Relaxed crystal structures

CaMnGe (P-62m), relaxed in r2SCAN:
{"group": "P-62m", "cell": {"a": 7.018, "c": 4.427}, "sites": [["Ca", "3f", 0.4297, 0, 0], ["Mn", "3g", 0.7604, 0, 0.5], ["Ge", "1a", 0, 0, 0], ["Ge", "2d", "1/3", "2/3", 0.5]]}

Mn3Cu3AsP2 (P-62m), relaxed in r2SCAN:
{"group": "P-62m", "cell": {"a": 6.266, "c": 3.741}, "sites": [["Mn", "3f", 0.4129, 0, 0], ["Cu", "3g", 0.7346, 0, 0.5], ["As", "1a", 0, 0, 0], ["P", "2d", "1/3", "2/3", 0.5]]}

Mn3Cu3GeP2 (P-62m), relaxed in r2SCAN:
{"group": "P-62m", "cell": {"a": 6.158, "c": 3.756}, "sites": [["Mn", "3f", 0.4213, 0, 0], ["Cu", "3g", 0.7442, 0, 0.5], ["Ge", "1a", 0, 0, 0], ["P", "2d", "1/3", "2/3", 0.5]]}

MnZnGe (P-62m), relaxed in r2SCAN:
{"group": "P-62m", "cell": {"a": 6.581, "c": 3.857}, "sites": [["Mn", "3f", 0.4037, 0, 0], ["Zn", "3g", 0.7422, 0, 0.5], ["Ge", "1a", 0, 0, 0], ["Ge", "2d", "1/3", "2/3", 0.5]]}

CaMnSn (P-62m), relaxed in r2SCAN:
{"group": "P-62m", "cell": {"a": 7.362, "c": 4.705}, "sites": [["Ca", "3f", 0.4384, 0, 0], ["Mn", "3g", 0.7655, 0, 0.5], ["Sn", "1a", 0, 0, 0], ["Sn", "2d", "1/3", "2/3", 0.5]]}

Ca3Mn3Sn2Ge (P-62m), relaxed in r2SCAN:
{"group": "P-62m", "cell": {"a": 7.313, "c": 4.558}, "sites": [["Ca", "3f", 0.4199, 0, 0], ["Mn", "3g", 0.7719, 0, 0.5], ["Ge", "1a", 0, 0, 0], ["Sn", "2d", "1/3", "2/3", 0.5]]}

Ca3Mn3SnGe2 (P-62m), relaxed in r2SCAN:
{"group": "P-62m", "cell": {"a": 7.097, "c": 4.56}, "sites": [["Ca", "3f", 0.4427, 0, 0], ["Mn", "3g", 0.7517, 0, 0.5], ["Sn", "1a", 0, 0, 0], ["Ge", "2d", "1/3", "2/3", 0.5]]}

CaMnPb (P-62m), relaxed in r2SCAN:
{"group": "P-62m", "cell": {"a": 7.47, "c": 4.756}, "sites": [["Ca", "3f", 0.437, 0, 0], ["Mn", "3g", 0.7656, 0, 0.5], ["Pb", "1a", 0, 0, 0], ["Pb", "2d", "1/3", "2/3", 0.5]]}

Mn3Cu3SiP2 (P-62m), relaxed in r2SCAN:
{"group": "P-62m", "cell": {"a": 6.097, "c": 3.706}, "sites": [["Mn", "3f", 0.417, 0, 0], ["Cu", "3g", 0.7517, 0, 0.5], ["Si", "1a", 0, 0, 0], ["P", "2d", "1/3", "2/3", 0.5]]}

Y3Mn3Ga2Si (P-62m), relaxed in r2SCAN:
{"group": "P-62m", "cell": {"a": 7.083, "c": 4.17}, "sites": [["Y", "3f", 0.4185, 0, 0], ["Mn", "3g", 0.7712, 0, 0.5], ["Si", "1a", 0, 0, 0], ["Ga", "2d", "1/3", "2/3", 0.5]]}

MnCuP (P-62m), relaxed in PBE:
{"group": "P-62m", "cell": {"a": 6.098, "c": 3.592}, "sites": [["Mn", "3f", 0.3969, 0, 0], ["Cu", "3g", 0.7427, 0, 0.5], ["P", "1a", 0, 0, 0], ["P", "2d", "1/3", "2/3", 0.5]]}
